Relaxed structures from a DFT study of the etch step *Hf + *OH + HBr(g) → *Hf-Br + H2O(g) (HBr turning OH into H2O) on amorphous HfO2 with 6.7 OH per nm²

They can include metastable forms and reference structures, such as a clean host or a free molecule. Learned potentials proposed many of the starting structures, and made any amorphous part.

A slab (BrH15Hf28O63), relaxed in r2SCAN+rVV10 with the first 49 atoms held:
107
Lattice="11.0452 0 0 -0.3012 10.8186 0 0 0 27.5" pbc="T T F"
H 3.936 6.808 6
O 4.147 7.473 6.655
H 0.503 1.544 7.021
H 2.618 3.776 7.005
O 1.034 0.885 7.479
O 1.971 3.436 7.627
H 6.892 8.544 7.691
O 1.544 9.102 7.869
O 9.528 8.735 8.066
Hf 3.057 7.979 8.209
H 4.377 10.627 8.22
O 2.018 6.307 8.3
O 4.565 9.685 8.312
O 6.901 8.257 8.61
Hf -0.088 9.996 8.559
O 10.165 4.413 8.75
Hf 2.333 1.742 8.914
O 4.261 1.958 8.916
Hf 1.026 4.792 8.981
H 6.879 6.044 8.958
O 9.872 0.572 9.287
O 6.962 5.309 9.578
O 7.571 2.533 9.751
Hf 8.725 8.243 9.782
O 1.72 0.124 9.932
Hf 5.617 9.168 10.042
O 1.548 3.061 10.13
Hf 8.717 4.309 10.109
O 3.958 7.954 10.117
Hf 5.618 2.347 10.356
O 9.403 6.454 10.389
O 10.53 9.066 10.431
O 5.564 0.263 10.567
Hf 8.797 1.012 10.78
O 7.66 9.826 10.836
O 0.983 5.385 10.872
O 5.046 4.194 10.951
O 6.887 7.56 10.973
O 9.74 2.813 11.215
Hf 6.206 5.764 11.69
O 1.466 8.172 11.661
Hf 0.733 10.249 11.7
Hf -0.152 6.857 11.828
Hf 0.517 3.438 11.92
O 7.726 4.499 11.956
O 4.279 2.079 12.061
O 6.846 1.814 12.203
Hf 3.387 7.977 12.179
O 5.192 9.052 12.168
O 9.96 0.164 12.259
O 0.983 1.479 12.34
O 4.175 6.112 12.329
O 2.798 10.177 12.543
Hf 5.146 0.297 12.634
O 10.3 5.038 12.595
Hf 7.38 8.7 12.748
Hf 4.031 4.004 12.777
O 9.403 8.09 12.792
O 2.091 3.885 13.167
O 6.722 6.887 13.471
O 6.686 10.462 13.495
Hf 7.489 3.12 13.595
O 5.779 4.238 13.617
O 0.45 9.904 13.728
O 0.39 6.873 13.919
Hf 10.787 1.061 13.99
O -0.072 3.153 14.224
O 3.019 8.113 14.24
O 8.858 1.723 14.257
O 4.426 0.156 14.528
Hf 10.233 5.152 14.581
O 8.284 4.706 14.769
Hf 10.157 8.594 14.752
O 7.939 8.761 14.836
Hf 2.247 10.082 14.763
H 5.856 4.772 14.972
O 3.24 5.219 15.027
Hf 7.91 0.134 15.149
O 1.565 1.224 15.073
O 6.568 1.879 15.109
Hf 1.863 3.316 15.16
O 3.893 2.853 15.286
Hf 7.422 6.692 15.368
Hf 1.937 6.801 15.377
O 9.626 10.518 15.39
O 9.455 6.836 15.617
O 0.765 5.049 15.807
O 5.964 5.184 15.905
O 0.996 8.619 15.858
Hf 4.926 1.326 16.088
O 3.112 10.676 16.705
O 6.228 10.695 16.701
Hf 4.174 4.671 16.821
H 7.36 4.09 16.879
O 6.577 7.627 16.913
H 6.122 9.766 16.985
O 2.351 3.58 17.243
O 2.944 6.456 17.182
H 6.024 7.117 17.524
H 2.521 10.721 17.462
O 5.014 2.795 17.62
H 1.674 4.138 17.642
Br 8.24 3.656 17.949
H 3.138 6.922 17.999
H 5.655 2.838 18.334
O 4.933 5.554 18.472
H 5.665 5.209 18.987

A slab (BrH15Hf28O63), relaxed in r2SCAN+rVV10 with the first 49 atoms held:
107
Lattice="11.0452 0 0 -0.3012 10.8186 0 0 0 27.5" pbc="T T F"
H 3.936 6.808 6
O 4.147 7.473 6.655
H 0.503 1.544 7.021
H 2.618 3.776 7.005
O 1.034 0.885 7.479
O 1.971 3.436 7.627
H 6.892 8.544 7.691
O 1.544 9.102 7.869
O 9.528 8.735 8.066
Hf 3.057 7.979 8.209
H 4.377 10.627 8.22
O 2.018 6.307 8.3
O 4.565 9.685 8.312
O 6.901 8.257 8.61
Hf -0.088 9.996 8.559
O 10.165 4.413 8.75
Hf 2.333 1.742 8.914
O 4.261 1.958 8.916
Hf 1.026 4.792 8.981
H 6.879 6.044 8.958
O 9.872 0.572 9.287
O 6.962 5.309 9.578
O 7.571 2.533 9.751
Hf 8.725 8.243 9.782
O 1.72 0.124 9.932
Hf 5.617 9.168 10.042
O 1.548 3.061 10.13
Hf 8.717 4.309 10.109
O 3.958 7.954 10.117
Hf 5.618 2.347 10.356
O 9.403 6.454 10.389
O 10.53 9.066 10.431
O 5.564 0.263 10.567
Hf 8.797 1.012 10.78
O 7.66 9.826 10.836
O 0.983 5.385 10.872
O 5.046 4.194 10.951
O 6.887 7.56 10.973
O 9.74 2.813 11.215
Hf 6.206 5.764 11.69
O 1.466 8.172 11.661
Hf 0.733 10.249 11.7
Hf -0.152 6.857 11.828
Hf 0.517 3.438 11.92
O 7.726 4.499 11.956
O 4.279 2.079 12.061
O 6.846 1.814 12.203
Hf 3.387 7.977 12.179
O 5.192 9.052 12.168
O 9.979 0.167 12.234
O 0.998 1.492 12.348
O 4.186 6.126 12.347
O 10.288 5.047 12.593
O 2.784 10.177 12.554
Hf 5.2 0.306 12.652
Hf 4.035 3.959 12.812
O 9.399 8.107 12.818
Hf 7.385 8.735 12.764
O 2.071 3.995 13.158
O 6.784 6.883 13.455
Hf 7.48 3.135 13.585
O 5.8 4.321 13.606
O 6.709 10.466 13.561
O 0.441 9.898 13.725
O 0.39 6.859 13.924
Hf 10.763 1.061 13.974
O 8.843 1.74 14.22
O -0.074 3.158 14.187
O 3.002 8.108 14.253
O 4.443 0.067 14.528
Hf 10.253 5.139 14.578
Hf 2.236 10.078 14.747
O 8.287 4.74 14.765
Hf 10.146 8.601 14.761
O 3.857 2.82 14.904
H 5.808 4.915 14.879
O 7.905 8.715 14.913
O 6.478 1.885 14.981
O 1.524 1.237 15.069
Hf 1.857 3.306 15.105
O 3.26 5.27 15.089
Hf 7.912 0.236 15.269
Hf 7.472 6.662 15.301
O 9.605 10.505 15.328
Hf 1.903 6.814 15.379
O 9.483 6.82 15.639
O 0.783 5.012 15.816
O 5.903 5.379 15.816
O 0.978 8.62 15.864
Hf 4.822 1.415 15.963
O 3.304 0.008 16.683
O 6.006 10.606 16.665
Hf 4.216 4.842 16.82
O 6.549 7.632 17.046
H 6.278 8.57 16.997
O 2.57 3.466 17.157
O 2.886 6.509 17.231
H 2.612 0.219 17.318
O 5.203 2.995 17.403
H 6.677 0.066 17.52
Br 8.537 1.707 17.587
H 6.161 3.019 17.578
H 5.927 7.086 17.627
H 1.862 3.801 17.719
H 2.997 7.023 18.033
O 5.084 5.89 18.373
H 5.721 5.432 18.93

A slab (BrH15Hf28O63), relaxed in r2SCAN+rVV10 with the first 49 atoms held:
107
Lattice="11.0452 0 0 -0.3012 10.8186 0 0 0 27.5" pbc="T T F"
H 3.936 6.808 6
O 4.147 7.473 6.655
H 0.503 1.544 7.021
H 2.618 3.776 7.005
O 1.034 0.885 7.479
O 1.971 3.436 7.627
H 6.892 8.544 7.691
O 1.544 9.102 7.869
O 9.528 8.735 8.066
Hf 3.057 7.979 8.209
H 4.377 10.627 8.22
O 2.018 6.307 8.3
O 4.565 9.685 8.312
O 6.901 8.257 8.61
Hf -0.088 9.996 8.559
O 10.165 4.413 8.75
Hf 2.333 1.742 8.914
O 4.261 1.958 8.916
Hf 1.026 4.792 8.981
H 6.879 6.044 8.958
O 9.872 0.572 9.287
O 6.962 5.309 9.578
O 7.571 2.533 9.751
Hf 8.725 8.243 9.782
O 1.72 0.124 9.932
Hf 5.617 9.168 10.042
O 1.548 3.061 10.13
Hf 8.717 4.309 10.109
O 3.958 7.954 10.117
Hf 5.618 2.347 10.356
O 9.403 6.454 10.389
O 10.53 9.066 10.431
O 5.564 0.263 10.567
Hf 8.797 1.012 10.78
O 7.66 9.826 10.836
O 0.983 5.385 10.872
O 5.046 4.194 10.951
O 6.887 7.56 10.973
O 9.74 2.813 11.215
Hf 6.206 5.764 11.69
O 1.466 8.172 11.661
Hf 0.733 10.249 11.7
Hf -0.152 6.857 11.828
Hf 0.517 3.438 11.92
O 7.726 4.499 11.956
O 4.279 2.079 12.061
O 6.846 1.814 12.203
Hf 3.387 7.977 12.179
O 5.192 9.052 12.168
O 9.96 0.166 12.259
O 0.983 1.481 12.338
O 4.172 6.113 12.33
O 2.795 10.177 12.55
Hf 5.157 0.299 12.635
O 10.297 5.04 12.597
Hf 7.383 8.696 12.745
Hf 4.029 3.998 12.768
O 9.405 8.093 12.789
O 2.09 3.894 13.168
O 6.734 6.884 13.469
O 6.69 10.458 13.487
Hf 7.479 3.126 13.611
O 5.775 4.25 13.606
O 0.447 9.904 13.726
O 0.389 6.876 13.915
Hf 10.785 1.062 13.988
O -0.073 3.15 14.223
O 3.019 8.109 14.244
O 8.857 1.723 14.26
O 4.43 0.15 14.53
Hf 10.22 5.149 14.582
O 8.278 4.693 14.806
Hf 10.15 8.598 14.753
O 7.94 8.764 14.834
Hf 2.244 10.091 14.76
H 5.794 4.862 14.938
Hf 7.909 0.129 15.142
O 1.568 1.224 15.067
O 6.558 1.864 15.083
O 3.219 5.229 15.054
Hf 1.857 3.323 15.163
O 3.904 2.868 15.273
Hf 7.415 6.69 15.378
Hf 1.912 6.809 15.358
O 9.626 10.521 15.391
O 9.456 6.837 15.61
O 0.76 5.047 15.794
O 5.878 5.301 15.856
O 0.994 8.625 15.855
Hf 4.923 1.335 16.079
O 3.112 10.687 16.706
O 6.238 10.713 16.708
Hf 4.176 4.668 16.813
O 6.613 7.661 16.935
H 6.143 9.787 17.005
O 2.377 3.528 17.234
O 2.816 6.442 17.266
H 6.045 7.152 17.533
H 2.511 10.748 17.455
O 5.079 2.826 17.593
H 1.7 3.955 17.779
H 3.266 7.004 17.908
H 1.526 6.068 18.289
H 5.586 2.845 18.406
O 4.888 5.607 18.453
H 5.618 5.331 19.009
Br 0.453 5.651 19.211

A slab (BrH13Hf28O62), relaxed in r2SCAN+rVV10 with the first 49 atoms held:
104
Lattice="11.0452 0 0 -0.3012 10.8186 0 0 0 27.5" pbc="T T F"
H 3.936 6.808 6
O 4.147 7.473 6.655
H 0.503 1.544 7.021
H 2.618 3.776 7.005
O 1.034 0.885 7.479
O 1.971 3.436 7.627
H 6.892 8.544 7.691
O 1.544 9.102 7.869
O 9.528 8.735 8.066
Hf 3.057 7.979 8.209
H 4.377 10.627 8.22
O 2.018 6.307 8.3
O 4.565 9.685 8.312
O 6.901 8.257 8.61
Hf -0.088 9.996 8.559
O 10.165 4.413 8.75
Hf 2.333 1.742 8.914
O 4.261 1.958 8.916
Hf 1.026 4.792 8.981
H 6.879 6.044 8.958
O 9.872 0.572 9.287
O 6.962 5.309 9.578
O 7.571 2.533 9.751
Hf 8.725 8.243 9.782
O 1.72 0.124 9.932
Hf 5.617 9.168 10.042
O 1.548 3.061 10.13
Hf 8.717 4.309 10.109
O 3.958 7.954 10.117
Hf 5.618 2.347 10.356
O 9.403 6.454 10.389
O 10.53 9.066 10.431
O 5.564 0.263 10.567
Hf 8.797 1.012 10.78
O 7.66 9.826 10.836
O 0.983 5.385 10.872
O 5.046 4.194 10.951
O 6.887 7.56 10.973
O 9.74 2.813 11.215
Hf 6.206 5.764 11.69
O 1.466 8.172 11.661
Hf 0.733 10.249 11.7
Hf -0.152 6.857 11.828
Hf 0.517 3.438 11.92
O 7.726 4.499 11.956
O 4.279 2.079 12.061
O 6.846 1.814 12.203
Hf 3.387 7.977 12.179
O 5.192 9.052 12.168
O 9.972 0.165 12.256
O 0.994 1.48 12.338
O 4.175 6.117 12.33
O 10.294 5.03 12.595
O 2.802 10.184 12.569
Hf 5.139 0.299 12.652
Hf 7.378 8.701 12.746
Hf 4.039 3.995 12.793
O 9.404 8.092 12.781
O 2.089 3.901 13.156
O 6.739 6.895 13.467
O 6.665 10.46 13.507
Hf 7.518 3.146 13.579
O 5.807 4.271 13.587
O 0.452 9.902 13.714
O 0.389 6.864 13.906
Hf 10.809 1.066 13.989
O 8.881 1.724 14.229
O -0.05 3.149 14.233
O 3.013 8.116 14.236
O 4.398 0.175 14.601
Hf 10.239 5.15 14.582
Hf 10.154 8.59 14.743
Hf 2.225 10.067 14.736
O 8.3 4.698 14.802
O 7.954 8.776 14.829
H 5.821 4.867 14.899
O 3.216 5.242 15.01
Hf 7.946 0.136 15.132
O 1.611 1.214 15.066
O 6.609 1.924 15.076
O 3.936 2.895 15.163
Hf 1.889 3.33 15.151
Hf 7.434 6.697 15.379
Hf 1.92 6.806 15.373
O 9.65 10.524 15.381
O 9.474 6.838 15.614
O 0.765 5.043 15.818
O 5.901 5.312 15.822
O 0.97 8.615 15.825
Hf 5 1.442 16.052
O 6.309 10.799 16.704
Hf 4.204 4.766 16.799
O 6.676 7.633 16.959
H 6.165 9.906 17.062
O 2.423 3.593 17.218
O 2.945 6.508 17.168
Br 3.084 10.512 17.436
O 5.085 2.911 17.578
H 1.733 4.123 17.635
H 6.088 7.158 17.567
H 3.139 7.016 17.961
H 4.915 2.746 18.509
O 4.926 5.632 18.473
H 5.661 5.234 18.945

A slab (BrH13Hf28O62), relaxed in r2SCAN+rVV10 with the first 49 atoms held:
104
Lattice="11.0452 0 0 -0.3012 10.8186 0 0 0 27.5" pbc="T T F"
H 3.94 6.81 6
O 4.15 7.47 6.65
H 0.5 1.54 7.02
H 2.62 3.78 7.01
O 1.03 0.89 7.48
O 1.97 3.44 7.63
H 6.89 8.54 7.69
O 1.54 9.1 7.87
O 9.53 8.74 8.07
Hf 3.06 7.98 8.21
H 4.38 10.63 8.22
O 2.02 6.31 8.3
O 4.56 9.68 8.31
O 6.9 8.26 8.61
Hf -0.09 10 8.56
O 10.17 4.41 8.75
Hf 2.33 1.74 8.91
O 4.26 1.96 8.92
Hf 1.03 4.79 8.98
H 6.88 6.04 8.96
O 9.87 0.57 9.29
O 6.96 5.31 9.58
O 7.57 2.53 9.75
Hf 8.72 8.24 9.78
O 1.72 0.12 9.93
Hf 5.62 9.17 10.04
O 1.55 3.06 10.13
Hf 8.72 4.31 10.11
O 3.96 7.95 10.12
Hf 5.62 2.35 10.36
O 9.4 6.45 10.39
O 10.53 9.07 10.43
O 5.56 0.26 10.57
Hf 8.8 1.01 10.78
O 7.66 9.83 10.84
O 0.98 5.39 10.87
O 5.05 4.19 10.95
O 6.89 7.56 10.97
O 9.74 2.81 11.22
Hf 6.21 5.76 11.69
O 1.47 8.17 11.66
Hf 0.73 10.25 11.7
Hf -0.15 6.86 11.83
Hf 0.52 3.44 11.92
O 7.73 4.5 11.96
O 4.28 2.08 12.06
O 6.85 1.81 12.2
Hf 3.39 7.98 12.18
O 5.19 9.05 12.17
O 9.959 0.158 12.264
O 0.98 1.476 12.337
O 4.176 6.11 12.329
Hf 5.154 0.3 12.637
O 10.301 5.037 12.596
O 2.799 10.174 12.551
Hf 7.384 8.698 12.743
Hf 4.028 4.007 12.766
O 9.41 8.09 12.785
O 2.092 3.861 13.162
O 6.736 6.885 13.468
O 6.686 10.456 13.49
Hf 7.477 3.12 13.618
O 5.768 4.243 13.626
O 0.455 9.899 13.729
O 0.395 6.87 13.915
Hf 10.787 1.058 13.988
O -0.074 3.15 14.229
O 3.025 8.103 14.242
O 8.859 1.722 14.259
O 4.421 0.169 14.53
Hf 10.222 5.15 14.58
Hf 10.158 8.592 14.748
O 8.277 4.695 14.805
O 7.953 8.765 14.819
Hf 2.253 10.083 14.76
H 5.797 4.885 14.941
O 3.212 5.174 15.01
Hf 7.917 0.123 15.141
O 1.572 1.219 15.068
O 6.562 1.855 15.092
Hf 1.852 3.312 15.162
O 3.9 2.856 15.336
Hf 7.421 6.701 15.38
Hf 1.931 6.801 15.371
O 9.635 10.517 15.391
O 9.461 6.836 15.611
O 0.754 5.049 15.808
O 5.869 5.33 15.865
O 1.002 8.604 15.861
Hf 4.946 1.302 16.112
O 3.123 10.658 16.706
O 6.247 10.679 16.699
Hf 4.173 4.622 16.759
O 6.673 7.725 16.924
H 6.175 9.745 16.984
O 3.007 6.434 17.147
O 2.338 3.579 17.243
H 2.55 10.67 17.477
O 5.062 2.792 17.591
H 6.207 7.253 17.63
H 1.675 4.14 17.66
H 3.132 6.881 17.989
H 5.502 2.932 18.435
Br 5.114 5.49 19.122

A slab (BrH13Hf28O62), relaxed in r2SCAN+rVV10 with the first 49 atoms held:
104
Lattice="11.0452 0 0 -0.3012 10.8186 0 0 0 27.5" pbc="T T F"
H 3.936 6.808 6
O 4.147 7.473 6.655
H 0.503 1.544 7.021
H 2.618 3.776 7.005
O 1.034 0.885 7.479
O 1.971 3.436 7.627
H 6.892 8.544 7.691
O 1.544 9.102 7.869
O 9.528 8.735 8.066
Hf 3.057 7.979 8.209
H 4.377 10.627 8.22
O 2.018 6.307 8.3
O 4.565 9.685 8.312
O 6.901 8.257 8.61
Hf -0.088 9.996 8.559
O 10.165 4.413 8.75
Hf 2.333 1.742 8.914
O 4.261 1.958 8.916
Hf 1.026 4.792 8.981
H 6.879 6.044 8.958
O 9.872 0.572 9.287
O 6.962 5.309 9.578
O 7.571 2.533 9.751
Hf 8.725 8.243 9.782
O 1.72 0.124 9.932
Hf 5.617 9.168 10.042
O 1.548 3.061 10.13
Hf 8.717 4.309 10.109
O 3.958 7.954 10.117
Hf 5.618 2.347 10.356
O 9.403 6.454 10.389
O 10.53 9.066 10.431
O 5.564 0.263 10.567
Hf 8.797 1.012 10.78
O 7.66 9.826 10.836
O 0.983 5.385 10.872
O 5.046 4.194 10.951
O 6.887 7.56 10.973
O 9.74 2.813 11.215
Hf 6.206 5.764 11.69
O 1.466 8.172 11.661
Hf 0.733 10.249 11.7
Hf -0.152 6.857 11.828
Hf 0.517 3.438 11.92
O 7.726 4.499 11.956
O 4.279 2.079 12.061
O 6.846 1.814 12.203
Hf 3.387 7.977 12.179
O 5.192 9.052 12.168
O 9.949 0.171 12.267
O 0.98 1.479 12.339
O 4.183 6.119 12.338
O 2.79 10.184 12.546
Hf 5.157 0.3 12.639
O 10.288 5.039 12.587
Hf 7.391 8.698 12.745
Hf 4.037 3.989 12.801
O 9.41 8.102 12.801
O 2.084 3.917 13.147
O 6.776 6.868 13.468
O 6.707 10.46 13.483
Hf 7.471 3.131 13.597
O 5.793 4.294 13.619
O 0.444 9.907 13.727
O 0.4 6.861 13.91
Hf 10.781 1.065 13.988
O -0.07 3.157 14.204
O 3.013 8.113 14.24
O 8.857 1.746 14.293
O 4.454 0.082 14.535
Hf 10.244 5.151 14.57
O 8.277 4.735 14.804
Hf 10.164 8.606 14.76
Hf 2.247 10.08 14.76
H 5.747 4.981 14.926
O 7.908 8.738 14.858
O 6.524 1.87 15.011
O 3.211 5.225 15.028
Hf 7.897 0.148 15.146
O 1.556 1.226 15.066
O 3.889 2.846 15.126
Hf 1.866 3.324 15.134
Hf 7.471 6.656 15.349
Hf 1.934 6.796 15.368
O 9.607 10.516 15.38
O 9.487 6.833 15.601
O 0.753 5.037 15.814
O 5.846 5.43 15.846
O 0.986 8.625 15.853
Hf 4.896 1.364 16.036
O 6.552 0.042 16.743
O 3.092 10.731 16.698
Hf 4.182 4.712 16.844
O 2.385 3.551 17.205
O 2.953 6.495 17.179
H 6.179 10.01 17.21
H 2.783 0.017 17.433
O 5.04 2.823 17.519
H 1.696 4.075 17.63
Br 6.9 7.745 17.721
H 3.011 6.956 18.018
H 5.471 2.983 18.363
O 4.877 5.227 18.611
H 5.311 6.052 18.847
